Relaxed point defects in CaTa2O4 (Pbcm)

Each is one defect in a periodic cell, named by the atoms that it adds and removes. Nearby atoms may have rearranged, and its site needn't be the most stable one. Unless it was free, the lattice is the bulk crystal's, which may come from another functional.

Ta in place of one O atom (Ca16O63Ta33, charge -1, atomic moments summing to 1.2 μB), loosely relaxed in r2SCAN:
112
Lattice="-11.6335 0 0 -5.8168 10.126 0 0 0 -11.8987" pbc="T T T"
Ca -4.704 1.217 -11.861
Ca -10.72 6.325 -11.873
Ca -4.703 6.342 -11.861
Ca -12.761 8.908 -11.889
Ca -10.579 0.922 -11.839
Ta -9.955 3.441 -10.879
O -0.634 0.276 -10.274
O -5.054 2.876 -10.275
O -6.428 5.428 -10.272
O -5.062 7.944 -10.264
O -6.434 0.34 -10.242
O -3.545 0.337 -10.198
O -7.886 2.927 -10.247
O -2.179 2.887 -10.2
O -3.556 5.418 -10.203
O -12.329 5.504 -10.187
O -9.316 5.486 -10.24
O -13.771 7.942 -10.165
O -7.959 7.945 -10.173
O -10.892 7.964 -10.225
O -9.312 0.251 -10.143
Ta -12.232 2.065 -9.024
Ta -9.349 1.972 -8.878
Ta -6.466 2.029 -8.909
Ta -3.55 2.046 -8.91
Ta -13.763 4.581 -8.904
Ta -7.896 4.614 -8.904
Ta -5.004 4.558 -8.915
Ta -15.214 7.101 -8.893
Ta -12.324 7.115 -8.859
Ta -9.389 7.133 -8.892
Ta -6.48 7.097 -8.905
Ta -16.644 9.599 -8.891
Ta -13.741 9.615 -8.859
Ta -10.819 9.626 -8.89
Ta -7.923 9.65 -8.903
Ta -10.862 4.625 -8.831
O -2.119 2.881 -7.662
O -9.386 0.248 -7.559
O -0.617 0.345 -7.576
O -3.533 0.36 -7.615
O -10.862 2.892 -7.558
O -7.913 2.932 -7.641
O -5.057 2.889 -7.559
O -9.284 5.43 -7.591
O -3.57 5.395 -7.617
O -13.791 7.931 -7.584
O -7.948 7.946 -7.621
O -6.427 0.365 -7.531
O -6.426 5.415 -7.55
O -12.384 5.461 -7.484
O -5.081 7.93 -7.538
O -10.869 7.975 -7.522
Ca -10.599 1.245 -5.983
Ca -4.748 1.237 -5.978
Ca -10.567 6.293 -5.975
Ca -4.739 6.292 -5.968
Ca -12.728 3.801 -5.95
Ca -6.908 3.828 -5.905
Ca -12.713 8.881 -5.908
Ca -6.883 8.876 -5.931
O -12.407 2.162 -4.354
O -16.839 9.756 -4.354
O -9.507 2.174 -4.265
O -6.587 2.171 -4.31
O -3.709 2.177 -4.265
O -13.92 4.714 -4.289
O -11.009 4.706 -4.337
O -5.211 4.703 -4.322
O -15.321 7.241 -4.267
O -12.393 7.243 -4.322
O -6.593 7.21 -4.332
O -13.904 9.773 -4.258
O -11.023 9.772 -4.318
O -8.113 9.755 -4.284
O -8.093 4.696 -4.237
O -9.516 7.228 -4.248
Ta -9.536 0.473 -2.994
Ta -6.636 0.498 -2.963
Ta -3.713 0.476 -2.983
Ta -0.831 0.49 -3.011
Ta -10.984 3.015 -2.991
Ta -8.087 2.998 -2.953
Ta -5.158 3.023 -2.972
Ta -2.264 3.013 -3.004
Ta -9.526 5.533 -2.962
Ta -3.706 5.543 -2.989
Ta -12.453 5.561 -2.998
Ta -6.637 5.552 -2.958
Ta -13.893 8.076 -2.976
Ta -10.974 8.085 -2.964
Ta -8.083 8.062 -2.981
Ta -5.166 8.074 -3.003
O -9.549 2.143 -1.705
O -12.437 2.161 -1.7
O -3.687 2.177 -1.699
O -13.911 4.715 -1.724
O -11.028 4.717 -1.687
O -15.329 7.246 -1.706
O -9.517 7.234 -1.674
O -16.862 9.724 -1.697
O -13.931 9.771 -1.677
O -8.098 9.77 -1.703
O -6.572 2.16 -1.609
O -8.098 4.682 -1.639
O -5.175 4.719 -1.614
O -12.408 7.239 -1.613
O -6.58 7.233 -1.631
O -11.017 9.77 -1.611
Ca -12.791 3.76 -0.017
Ca -6.726 3.83 -0.044
Ca -6.998 8.834 -0.022

Ta in place of one O atom (Ca16O63Ta33, charge -3, atomic moments summing to 1.3 μB), loosely relaxed in r2SCAN:
112
Lattice="-11.6335 0 0 -5.8168 10.126 0 0 0 -11.8987" pbc="T T T"
Ca -4.778 1.292 -11.852
Ca -4.684 6.319 -11.863
Ca -12.678 8.832 -11.861
Ca -6.956 8.796 -11.894
Ca -10.625 1.043 -11.841
Ca -12.806 3.872 -11.838
Ca -10.374 6.288 -11.74
O -8.604 5.078 -11.13
Ta -9.991 3.557 -10.801
O -0.687 0.289 -10.294
O -7.908 2.797 -10.254
O -6.323 5.461 -10.27
O -5.096 7.955 -10.297
O -9.364 0.256 -10.161
O -6.468 0.345 -10.243
O -3.606 0.369 -10.194
O -5.08 2.897 -10.249
O -2.221 2.915 -10.17
O -3.572 5.43 -10.178
O -13.805 7.947 -10.174
O -10.924 7.984 -10.214
O -8.032 7.972 -10.185
O -12.407 5.502 -10.126
Ta -7.976 4.677 -9.101
Ta -12.27 2.069 -9.017
Ta -9.395 1.956 -8.872
Ta -6.521 2.045 -8.909
Ta -3.595 2.063 -8.89
Ta -5.035 4.58 -8.895
Ta -15.251 7.122 -8.887
Ta -9.439 7.147 -8.856
Ta -6.521 7.119 -8.925
Ta -16.688 9.611 -8.909
Ta -13.783 9.626 -8.868
Ta -10.869 9.648 -8.875
Ta -7.971 9.67 -8.909
Ta -13.811 4.596 -8.848
Ta -10.92 4.628 -8.769
Ta -12.36 7.127 -8.838
O -7.995 2.991 -7.703
O -9.43 0.228 -7.559
O -3.576 0.373 -7.598
O -0.654 0.355 -7.577
O -2.178 2.882 -7.615
O -9.28 5.426 -7.603
O -3.622 5.432 -7.586
O -6.473 5.459 -7.577
O -13.84 7.96 -7.575
O -7.948 7.969 -7.616
O -6.482 0.389 -7.513
O -10.889 2.846 -7.513
O -5.119 2.909 -7.534
O -10.932 8.003 -7.477
O -5.12 7.957 -7.539
O -12.452 5.529 -7.415
Ca -10.587 1.228 -5.977
Ca -4.771 1.272 -5.96
Ca -12.685 3.781 -5.966
Ca -6.92 3.839 -6.016
Ca -10.56 6.294 -5.998
Ca -4.784 6.344 -5.964
Ca -6.881 8.901 -5.96
Ca -12.696 8.865 -5.932
O -10.981 4.706 -4.352
O -5.151 4.704 -4.358
O -6.54 7.243 -4.366
O -12.367 2.164 -4.331
O -9.481 2.16 -4.273
O -6.542 2.171 -4.348
O -3.656 2.175 -4.262
O -13.862 4.706 -4.283
O -8.057 4.704 -4.313
O -15.276 7.254 -4.278
O -12.359 7.25 -4.321
O -9.483 7.253 -4.282
O -16.798 9.767 -4.335
O -13.866 9.776 -4.256
O -10.982 9.778 -4.318
O -8.063 9.778 -4.274
Ta -9.49 0.477 -2.975
Ta -6.596 0.502 -2.967
Ta -3.671 0.484 -2.971
Ta -0.785 0.498 -2.987
Ta -10.94 3.027 -2.986
Ta -8.044 3.003 -3.01
Ta -5.12 3.033 -2.991
Ta -2.22 3.018 -2.987
Ta -9.485 5.544 -3.015
Ta -3.662 5.55 -3.008
Ta -12.404 5.567 -2.996
Ta -6.588 5.559 -3.028
Ta -13.85 8.081 -2.975
Ta -10.932 8.09 -2.972
Ta -8.041 8.073 -3.001
Ta -5.119 8.086 -3.003
O -8.029 4.698 -1.802
O -12.387 2.183 -1.67
O -9.496 2.169 -1.701
O -3.662 2.187 -1.69
O -13.877 4.727 -1.724
O -10.959 4.738 -1.704
O -5.158 4.729 -1.654
O -15.292 7.24 -1.709
O -9.464 7.236 -1.715
O -6.545 7.227 -1.664
O -16.814 9.729 -1.666
O -13.866 9.766 -1.668
O -8.048 9.762 -1.694
O -6.546 2.194 -1.64
O -12.36 7.238 -1.635
O -10.976 9.781 -1.607
Ca -6.893 3.919 -0.044

Ta in place of one O atom (Ca16O63Ta33, charge +2, atomic moments summing to 2.2 μB), loosely relaxed in r2SCAN:
112
Lattice="-11.6335 0 0 -5.8168 10.126 0 0 0 -11.8987" pbc="T T T"
Ca -10.745 1.015 -11.865
Ca -4.662 1.158 -11.877
Ca -6.491 3.783 -11.889
Ca -4.679 6.398 -11.874
Ca -10.768 6.491 -11.883
Ca -7.026 8.786 -11.896
Ca -12.82 8.935 -11.887
Ta -9.547 3.731 -11.77
O -6.475 0.337 -10.251
O -0.713 0.317 -10.254
O -5.066 2.848 -10.267
O -8.01 2.93 -10.337
O -12.336 5.431 -10.258
O -9.423 5.398 -10.295
O -6.468 5.425 -10.266
O -9.399 0.316 -10.223
O -3.589 0.314 -10.16
O -2.18 2.833 -10.182
O -3.595 5.398 -10.2
O -13.818 7.93 -10.179
O -8.014 7.926 -10.16
O -5.115 7.946 -10.25
O -10.934 7.973 -10.216
Ta -9.427 2.043 -8.975
Ta -12.354 2.007 -8.918
Ta -6.525 2.023 -8.94
Ta -3.611 2.026 -8.892
Ta -10.879 4.545 -8.949
Ta -13.796 4.565 -8.917
Ta -7.968 4.584 -8.945
Ta -5.049 4.551 -8.913
Ta -15.252 7.097 -8.9
Ta -12.362 7.083 -8.893
Ta -9.439 7.102 -8.908
Ta -6.53 7.081 -8.901
Ta -16.688 9.612 -8.917
Ta -13.804 9.632 -8.908
Ta -10.882 9.613 -8.878
Ta -7.988 9.62 -8.877
O -9.422 0.361 -7.656
O -8.001 2.887 -7.686
O -9.406 5.38 -7.655
O -3.601 0.34 -7.598
O -0.651 0.348 -7.56
O -6.507 0.36 -7.563
O -10.903 2.877 -7.588
O -5.124 2.878 -7.578
O -2.162 2.87 -7.633
O -12.307 5.386 -7.573
O -6.494 5.388 -7.577
O -3.594 5.392 -7.626
O -13.824 7.935 -7.621
O -8.001 7.909 -7.612
O -5.109 7.936 -7.56
O -10.929 7.919 -7.547
Ca -10.523 1.271 -5.952
Ca -4.753 6.293 -5.95
Ca -4.767 1.266 -5.942
Ca -12.719 3.798 -5.929
Ca -6.976 3.802 -5.921
Ca -10.528 6.286 -5.94
Ca -12.716 8.854 -5.922
Ca -6.89 8.861 -5.922
O -12.353 2.18 -4.306
O -6.558 2.188 -4.291
O -3.656 2.184 -4.251
O -10.96 4.707 -4.267
O -5.184 4.706 -4.295
O -15.287 7.24 -4.265
O -12.347 7.224 -4.299
O -6.562 7.21 -4.303
O -16.798 9.781 -4.32
O -13.878 9.789 -4.253
O -10.985 9.769 -4.313
O -8.062 9.762 -4.255
O -9.469 2.191 -4.2
O -13.852 4.714 -4.246
O -8.059 4.694 -4.179
O -9.474 7.213 -4.212
Ta -9.495 0.473 -2.954
Ta -6.595 0.499 -2.965
Ta -3.671 0.48 -2.977
Ta -0.789 0.493 -2.977
Ta -5.111 3.025 -2.963
Ta -2.223 3.013 -2.969
Ta -3.663 5.548 -2.98
Ta -13.854 8.081 -2.983
Ta -10.935 8.091 -2.955
Ta -8.041 8.07 -2.959
Ta -5.125 8.083 -2.988
Ta -10.95 3.018 -2.942
Ta -8.027 2.998 -2.909
Ta -9.478 5.543 -2.906
Ta -12.41 5.565 -2.945
Ta -6.59 5.556 -2.921
O -3.653 2.179 -1.685
O -13.882 4.728 -1.692
O -15.28 7.257 -1.709
O -16.811 9.722 -1.654
O -13.891 9.773 -1.694
O -8.063 9.776 -1.685
O -6.519 2.149 -1.6
O -12.388 2.161 -1.623
O -9.505 2.217 -1.553
O -5.116 4.732 -1.608
O -6.534 7.236 -1.613
O -12.383 7.258 -1.603
O -9.47 7.255 -1.647
O -10.984 9.764 -1.624
O -8.095 4.635 -1.505
O -10.92 4.656 -1.496
Ca -12.826 3.807 0.001

Ta in place of one O atom (Ca16O63Ta33, charge -2, atomic moments summing to 0.6 μB), loosely relaxed in r2SCAN:
112
Lattice="-11.6335 0 0 -5.8168 10.126 0 0 0 -11.8987" pbc="T T T"
Ca -12.816 3.818 -11.873
Ca -10.588 6.305 -11.874
Ca -10.53 1.064 -11.833
Ca -4.742 1.268 -11.844
Ca -4.628 6.284 -11.836
Ta -9.953 3.656 -10.697
O -8.796 5.542 -10.684
O -6.402 0.33 -10.261
O -0.599 0.269 -10.29
O -7.857 2.903 -10.251
O -6.275 5.404 -10.261
O -10.859 7.935 -10.283
O -5.001 7.918 -10.284
O -9.287 0.241 -10.177
O -3.521 0.331 -10.223
O -5.012 2.869 -10.241
O -2.146 2.871 -10.152
O -3.5 5.381 -10.172
O -13.735 7.902 -10.193
O -7.879 7.96 -10.217
O -12.33 5.411 -10.12
Ta -12.211 2.024 -8.993
Ta -7.856 4.628 -8.995
Ta -9.322 7.059 -9.014
Ta -9.343 1.943 -8.889
Ta -6.447 2.018 -8.915
Ta -3.529 2.013 -8.893
Ta -4.958 4.538 -8.885
Ta -15.169 7.085 -8.89
Ta -12.281 7.077 -8.878
Ta -6.424 7.089 -8.928
Ta -16.604 9.576 -8.916
Ta -13.701 9.594 -8.895
Ta -10.784 9.588 -8.925
Ta -7.891 9.619 -8.935
Ta -13.747 4.549 -8.834
Ta -10.903 4.525 -8.662
O -7.911 2.93 -7.68
O -7.921 7.904 -7.672
O -9.336 0.205 -7.577
O -6.394 0.331 -7.556
O -3.507 0.298 -7.626
O -0.591 0.301 -7.586
O -2.125 2.825 -7.598
O -9.22 5.416 -7.631
O -6.393 5.423 -7.555
O -3.551 5.396 -7.578
O -13.74 7.933 -7.609
O -10.806 7.938 -7.596
O -10.823 2.773 -7.476
O -5.05 2.86 -7.539
O -5.043 7.934 -7.545
O -12.407 5.539 -7.41
Ca -10.545 1.155 -5.987
Ca -4.702 1.217 -5.992
Ca -6.908 3.831 -5.954
Ca -10.512 6.307 -6.038
Ca -4.753 6.315 -5.976
Ca -6.947 8.888 -5.956
Ca -12.699 3.807 -5.931
Ca -12.743 8.903 -5.912
O -11.042 4.739 -4.362
O -6.607 7.258 -4.355
O -12.434 2.182 -4.331
O -9.543 2.188 -4.271
O -6.61 2.193 -4.324
O -3.732 2.205 -4.257
O -13.941 4.736 -4.29
O -8.119 4.728 -4.301
O -5.224 4.728 -4.341
O -15.345 7.28 -4.269
O -12.432 7.281 -4.323
O -9.545 7.284 -4.286
O -16.867 9.777 -4.329
O -13.935 9.806 -4.261
O -11.05 9.808 -4.321
O -8.132 9.803 -4.285
Ta -9.559 0.504 -2.979
Ta -6.663 0.535 -2.963
Ta -3.738 0.511 -2.974
Ta -0.853 0.525 -2.991
Ta -11.009 3.048 -2.996
Ta -8.113 3.034 -2.993
Ta -2.287 3.045 -2.992
Ta -5.19 3.056 -2.978
Ta -12.478 5.593 -3.009
Ta -9.557 5.572 -3.02
Ta -6.663 5.589 -3.009
Ta -3.732 5.574 -2.998
Ta -13.919 8.109 -2.975
Ta -11.003 8.119 -2.983
Ta -8.107 8.1 -3.001
Ta -5.191 8.106 -2.996
O -12.454 2.205 -1.682
O -9.562 2.194 -1.711
O -3.72 2.215 -1.693
O -8.133 4.739 -1.743
O -13.936 4.751 -1.717
O -11.039 4.755 -1.717
O -15.357 7.27 -1.707
O -9.54 7.263 -1.726
O -6.618 7.251 -1.666
O -16.878 9.767 -1.659
O -13.943 9.801 -1.668
O -8.121 9.792 -1.698
O -6.614 2.223 -1.622
O -5.224 4.755 -1.638
O -12.426 7.261 -1.635
O -11.041 9.804 -1.614
Ca -6.919 3.981 -0.067
Ca -6.931 8.864 -0.056
Ca -12.725 8.891 -0.006

Ta in place of one O atom (Ca16O63Ta33, charge -4, atomic moments summing to 0.6 μB), loosely relaxed in r2SCAN:
112
Lattice="-11.6335 0 0 -5.8168 10.126 0 0 0 -11.8987" pbc="T T T"
Ca -4.704 6.311 -11.852
Ca -12.657 8.814 -11.854
Ca -6.969 8.81 -11.885
Ca -10.572 0.981 -11.817
Ca -4.762 1.27 -11.835
Ca -12.774 3.904 -11.848
Ca -10.263 6.281 -11.641
O -8.578 4.963 -11.225
Ta -9.97 3.47 -10.828
O -0.661 0.278 -10.296
O -7.891 2.757 -10.276
O -5.059 2.899 -10.269
O -6.328 5.487 -10.285
O -5.075 7.958 -10.295
O -6.442 0.337 -10.25
O -3.577 0.371 -10.193
O -2.204 2.924 -10.194
O -3.552 5.439 -10.193
O -13.777 7.949 -10.163
O -10.896 7.992 -10.182
O -8.016 7.976 -10.171
O -9.333 0.223 -10.147
O -12.374 5.527 -10.143
Ta -8.041 4.739 -9.164
Ta -12.243 2.079 -9.044
Ta -9.373 1.938 -8.871
Ta -6.507 2.058 -8.917
Ta -3.572 2.075 -8.899
Ta -13.783 4.602 -8.866
Ta -5.031 4.581 -8.908
Ta -15.227 7.12 -8.886
Ta -6.506 7.126 -8.909
Ta -16.665 9.603 -8.896
Ta -13.751 9.622 -8.855
Ta -10.843 9.66 -8.857
Ta -7.943 9.681 -8.899
Ta -10.896 4.622 -8.801
Ta -12.328 7.131 -8.823
Ta -9.409 7.168 -8.798
O -7.989 3.016 -7.733
O -3.549 0.396 -7.589
O -0.63 0.362 -7.565
O -2.159 2.897 -7.629
O -9.269 5.422 -7.581
O -3.598 5.425 -7.594
O -6.439 5.468 -7.562
O -13.822 7.952 -7.563
O -7.911 7.992 -7.587
O -9.401 0.218 -7.54
O -6.465 0.402 -7.493
O -10.883 2.853 -7.519
O -5.099 2.922 -7.541
O -5.094 7.958 -7.525
O -12.43 5.517 -7.413
O -10.94 8.03 -7.428
Ca -10.59 1.231 -5.994
Ca -4.788 1.279 -5.98
Ca -12.689 3.785 -5.972
Ca -6.956 3.862 -6.042
Ca -10.571 6.279 -6.005
Ca -4.777 6.324 -5.986
Ca -12.69 8.875 -5.928
Ca -6.863 8.918 -5.942
O -6.568 2.175 -4.355
O -5.178 4.705 -4.363
O -6.564 7.244 -4.359
O -12.388 2.167 -4.329
O -9.507 2.161 -4.27
O -3.679 2.174 -4.268
O -13.886 4.707 -4.289
O -11.003 4.708 -4.343
O -8.086 4.709 -4.313
O -15.304 7.254 -4.279
O -12.383 7.252 -4.316
O -9.509 7.251 -4.274
O -16.817 9.772 -4.332
O -13.887 9.775 -4.255
O -11 9.781 -4.319
O -8.084 9.778 -4.271
Ta -9.512 0.478 -2.974
Ta -6.616 0.502 -2.97
Ta -3.695 0.484 -2.974
Ta -0.807 0.502 -2.984
Ta -10.963 3.029 -2.98
Ta -8.066 3.007 -3.015
Ta -5.143 3.032 -3.001
Ta -2.247 3.019 -2.99
Ta -9.511 5.545 -3.004
Ta -3.691 5.549 -3.011
Ta -12.43 5.569 -2.995
Ta -6.614 5.56 -3.031
Ta -13.877 8.082 -2.975
Ta -10.955 8.091 -2.97
Ta -8.065 8.073 -2.996
Ta -5.143 8.085 -3.002
O -8.04 4.688 -1.81
O -12.418 2.191 -1.678
O -9.517 2.167 -1.699
O -6.566 2.188 -1.655
O -3.691 2.185 -1.696
O -13.904 4.725 -1.727
O -10.989 4.745 -1.7
O -5.177 4.729 -1.663
O -15.32 7.238 -1.71
O -9.493 7.236 -1.705
O -6.569 7.229 -1.663
O -16.839 9.729 -1.669
O -13.885 9.765 -1.662
O -8.073 9.766 -1.69
O -12.395 7.243 -1.65
O -10.995 9.783 -1.608
Ca -6.852 3.879 -0.045

O in place of one Ca atom (Ca15O65Ta32, charge -2), loosely relaxed in r2SCAN:
112
Lattice="-11.6335 0 0 -5.8168 10.126 0 0 0 -11.8987" pbc="T T T"
Ca -12.454 3.563 -11.865
Ca -12.737 8.861 -11.873
O -6.524 0.35 -10.265
O -5.153 2.873 -10.267
O -12.325 5.387 -10.281
O -6.533 5.382 -10.285
O -10.963 7.944 -10.286
O -5.135 7.938 -10.279
O -3.638 0.352 -10.206
O -0.743 0.358 -10.173
O -10.96 2.886 -10.181
O -8.034 2.863 -10.154
O -2.199 2.869 -10.206
O -9.443 5.396 -10.219
O -3.644 5.405 -10.219
O -13.851 7.93 -10.206
O -7.999 7.965 -10.237
O -9.463 0.329 -10.137
Ta -12.379 2.024 -8.89
Ta -9.483 2.018 -8.924
Ta -6.571 2.017 -8.902
Ta -3.648 2.039 -8.918
Ta -13.832 4.57 -8.938
Ta -10.905 4.552 -8.905
Ta -8.023 4.568 -8.905
Ta -5.098 4.552 -8.93
Ta -15.284 7.1 -8.929
Ta -12.384 7.08 -8.928
Ta -9.455 7.11 -8.943
Ta -6.572 7.092 -8.939
Ta -16.723 9.63 -8.909
Ta -13.848 9.633 -8.911
Ta -10.912 9.617 -8.922
Ta -8.019 9.632 -8.913
O -9.446 0.334 -7.602
O -6.515 0.34 -7.553
O -3.638 0.338 -7.627
O -8.041 2.865 -7.612
O -5.141 2.882 -7.556
O -2.227 2.884 -7.626
O -12.342 5.417 -7.564
O -9.442 5.428 -7.632
O -6.518 5.413 -7.571
O -3.632 5.401 -7.647
O -13.847 7.921 -7.632
O -10.956 7.942 -7.578
O -8.033 7.93 -7.641
O -5.144 7.933 -7.571
O -0.714 0.345 -7.545
O -10.953 2.879 -7.532
Ca -12.69 3.774 -5.963
Ca -6.873 3.787 -5.958
Ca -10.581 6.336 -5.96
Ca -4.753 6.321 -5.969
Ca -6.893 8.863 -5.959
Ca -10.507 1.275 -5.889
Ca -4.762 1.252 -5.949
Ca -12.744 8.864 -5.948
O -5.121 4.692 -4.359
O -12.32 7.236 -4.351
O -6.516 7.228 -4.375
O -12.307 2.174 -4.328
O -6.516 2.167 -4.329
O -3.626 2.17 -4.274
O -13.826 4.7 -4.284
O -10.931 4.701 -4.342
O -8.032 4.711 -4.297
O -15.237 7.225 -4.294
O -9.439 7.26 -4.29
O -16.774 9.767 -4.338
O -10.955 9.773 -4.336
O -8.028 9.775 -4.278
O -13.836 9.786 -4.243
O -9.437 2.153 -4.143
Ta -6.564 0.495 -2.963
Ta -3.633 0.479 -2.98
Ta -0.737 0.487 -2.983
Ta -5.081 3.028 -2.988
Ta -2.184 3.008 -2.993
Ta -7.98 3.052 -2.955
Ta -3.62 5.525 -2.99
Ta -12.377 5.558 -2.99
Ta -9.448 5.57 -3.004
Ta -6.547 5.572 -3.018
Ta -13.812 8.056 -3
Ta -10.898 8.098 -2.99
Ta -8.004 8.081 -2.988
Ta -5.09 8.073 -3.021
Ta -10.908 3.055 -2.931
Ta -9.469 0.429 -2.843
O -12.376 2.173 -1.706
O -3.622 2.178 -1.705
O -13.801 4.679 -1.689
O -5.125 4.709 -1.665
O -7.97 4.798 -1.734
O -15.26 7.214 -1.715
O -9.445 7.242 -1.709
O -6.504 7.238 -1.664
O -16.814 9.649 -1.704
O -13.778 9.655 -1.711
O -8.01 9.765 -1.693
O -6.496 2.202 -1.615
O -10.975 4.767 -1.645
O -12.324 7.239 -1.647
O -10.944 9.771 -1.62
O -9.414 2.81 -1.42
O -9.477 1.365 -1.024
Ca -4.75 1.292 -0.002
Ca -7.116 3.749 0
Ca -10.577 6.339 -0.005
Ca -4.788 6.291 -0.021
Ca -6.66 9.066 -0.004

O in place of one Ca atom (Ca15O65Ta32, charge -4), loosely relaxed in r2SCAN:
112
Lattice="-11.6335 0 0 -5.8168 10.126 0 0 0 -11.8987" pbc="T T T"
Ca -12.6 3.132 -11.886
Ca -4.868 6.428 -11.886
Ca -12.623 8.995 -11.876
O -6.481 5.415 -10.3
O -10.915 7.975 -10.269
O -6.48 0.369 -10.195
O -7.979 2.889 -10.201
O -5.064 2.857 -10.232
O -12.305 5.401 -10.242
O -9.423 5.437 -10.228
O -3.617 5.441 -10.211
O -13.796 7.982 -10.209
O -7.948 8.046 -10.162
O -5.098 7.996 -10.208
O -9.443 0.359 -10.119
O -10.957 2.88 -10.138
O -3.607 0.336 -9.994
O -2.187 2.933 -10.015
O -0.663 0.364 -9.949
Ta -9.435 2.05 -8.915
Ta -6.53 2.046 -8.897
Ta -13.798 4.618 -8.879
Ta -10.873 4.581 -8.902
Ta -7.981 4.595 -8.945
Ta -5.054 4.579 -8.92
Ta -15.241 7.132 -8.916
Ta -12.345 7.11 -8.923
Ta -9.416 7.137 -8.931
Ta -6.53 7.122 -8.91
Ta -13.804 9.662 -8.891
Ta -12.347 2.061 -8.778
Ta -3.615 2.067 -8.797
Ta -16.662 9.647 -8.817
Ta -10.884 9.632 -8.84
Ta -7.975 9.651 -8.776
O -9.366 0.37 -7.567
O -7.999 2.912 -7.639
O -9.392 5.439 -7.644
O -6.489 5.433 -7.576
O -3.602 5.448 -7.62
O -13.809 7.943 -7.619
O -8.004 7.906 -7.577
O -3.622 0.344 -7.507
O -6.513 0.364 -7.51
O -10.882 2.944 -7.499
O -5.138 2.933 -7.515
O -2.198 2.95 -7.523
O -12.291 5.477 -7.542
O -10.931 7.948 -7.538
O -5.082 7.929 -7.515
O -0.647 0.366 -7.418
Ca -6.876 3.828 -5.967
Ca -12.6 3.864 -5.954
Ca -10.518 6.346 -5.969
Ca -10.573 1.265 -5.949
Ca -4.864 1.265 -5.949
Ca -4.698 6.311 -5.928
Ca -12.695 8.828 -5.932
Ca -6.782 8.791 -5.945
O -12.281 2.162 -4.482
O -6.513 2.165 -4.389
O -3.624 2.189 -4.39
O -10.899 4.729 -4.381
O -5.113 4.71 -4.358
O -6.473 7.177 -4.357
O -16.699 9.713 -4.4
O -10.956 9.725 -4.38
O -8.017 9.704 -4.378
O -9.367 2.161 -4.33
O -7.992 4.712 -4.28
O -13.821 4.75 -4.322
O -15.209 7.218 -4.252
O -12.307 7.221 -4.326
O -9.421 7.208 -4.275
O -13.818 9.742 -4.261
Ta -3.612 0.463 -3.102
Ta -0.718 0.468 -3.122
Ta -10.849 3.009 -3.082
Ta -5.072 3.025 -3.057
Ta -2.157 3.005 -3.121
Ta -9.435 0.478 -2.984
Ta -6.536 0.484 -3.001
Ta -7.986 2.994 -3.007
Ta -12.35 5.536 -2.987
Ta -9.422 5.523 -2.983
Ta -6.531 5.545 -2.975
Ta -3.596 5.519 -2.965
Ta -7.979 8.038 -3.02
Ta -13.795 8.06 -2.953
Ta -10.878 8.075 -2.978
Ta -5.06 8.074 -2.996
O -12.296 2.163 -1.948
O -3.609 2.195 -1.906
O -8.006 9.72 -1.881
O -9.446 2.171 -1.783
O -16.775 9.778 -1.763
O -6.48 2.159 -1.701
O -13.762 4.608 -1.732
O -10.914 4.662 -1.691
O -7.978 4.672 -1.688
O -15.24 7.222 -1.671
O -9.435 7.216 -1.692
O -6.487 7.254 -1.655
O -13.798 9.765 -1.696
O -10.88 9.801 -1.669
O -5.096 4.683 -1.629
O -12.297 7.24 -1.594
Ca -4.06 1.263 -0.001
O -1.988 1.268 0
Ca -6.802 3.661 -0.02
Ca -10.682 6.23 -0.012
Ca -6.782 9.53 -0.014
